Relaxed structures: MgMn2O8

In MgMn2O8, every Mg atom was replaced by Be or Ca. Each began in the structure of MgMn2O8, and the atoms and the lattice relaxed within its symmetry.

MgMn2O8 (P-3m1), relaxed in optB86b-vdW+U (VASP):
{"group": "P-3m1", "cell": {"a": 5.624, "c": 5.402}, "sites": [["Mg", "1a", 0, 0, 0], ["Mn", "2d", "1/3", "2/3", 0.3118], ["O", "2d", "1/3", "2/3", 0.6064], ["O", "6i", 0.1754, 0.3508, 0.2158]]}

MgMn2O8 (P-3m1), relaxed in optB88-vdW (SIESTA):
{"group": "P-3m1", "cell": {"a": 5.667, "c": 5.252}, "sites": [["Mg", "1a", 0, 0, 0], ["Mn", "2d", "1/3", "2/3", 0.3203], ["O", "2d", "1/3", "2/3", 0.6239], ["O", "6i", 0.1761, 0.3522, 0.2223]]}

BeMn2O8 (P-3m1), unstable to distortion according to a learned potential, relaxed in rVV10 (our DFT code):
{"group": "P-3m1", "cell": {"a": 5.201, "c": 5.926}, "sites": [["Be", "1a", 0, 0, 0], ["Mn", "2d", "1/3", "2/3", 0.2716], ["O", "2d", "1/3", "2/3", 0.5406], ["O", "6i", 0.1626, 0.3253, 0.1812]]}

BeMn2O8 (P-3m1), unstable to distortion according to a learned potential, relaxed in optB86b-vdW+U (VASP):
{"group": "P-3m1", "cell": {"a": 5.191, "c": 5.859}, "sites": [["Be", "1a", 0, 0, 0], ["Mn", "2d", "1/3", "2/3", 0.2736], ["O", "2d", "1/3", "2/3", 0.5454], ["O", "6i", 0.1624, 0.3248, 0.183]]}

BeMn2O8 (P-3m1), unstable to distortion according to a learned potential, relaxed in HSE06+D3 (VASP):
{"group": "P-3m1", "cell": {"a": 5.13, "c": 6.321}, "sites": [["Be", "1a", 0, 0, 0], ["Mn", "2d", "1/3", "2/3", 0.2529], ["O", "2d", "1/3", "2/3", 0.499], ["O", "6i", 0.1643, 0.3286, 0.1696]]}

CaMn2O8 (P-3m1), relaxed in optB86b-vdW+U (VASP):
{"group": "P-3m1", "cell": {"a": 6.051, "c": 5.008}, "sites": [["Ca", "1a", 0, 0, 0], ["Mn", "2d", "1/3", "2/3", 0.3563], ["O", "2d", "1/3", "2/3", 0.6749], ["O", "6i", 0.1867, 0.3733, 0.2526]]}

CaMn2O8 (P-3m1), relaxed in HSE06+D3 (VASP) (doubtful: it relaxed to a cell whose proportions differ from the given one's by over 8%):
{"group": "P-3m1", "cell": {"a": 6.022, "c": 5.639}, "sites": [["Ca", "1a", 0, 0, 0], ["Mn", "2d", "1/3", "2/3", 0.3148], ["O", "2d", "1/3", "2/3", 0.5912], ["O", "6i", 0.1893, 0.3785, 0.2224]]}

CaMn2O8 (P-3m1), relaxed in optB88-vdW (SIESTA):
{"group": "P-3m1", "cell": {"a": 6.079, "c": 4.96}, "sites": [["Ca", "1a", 0, 0, 0], ["Mn", "2d", "1/3", "2/3", 0.3599], ["O", "2d", "1/3", "2/3", 0.6822], ["O", "6i", 0.187, 0.374, 0.2552]]}
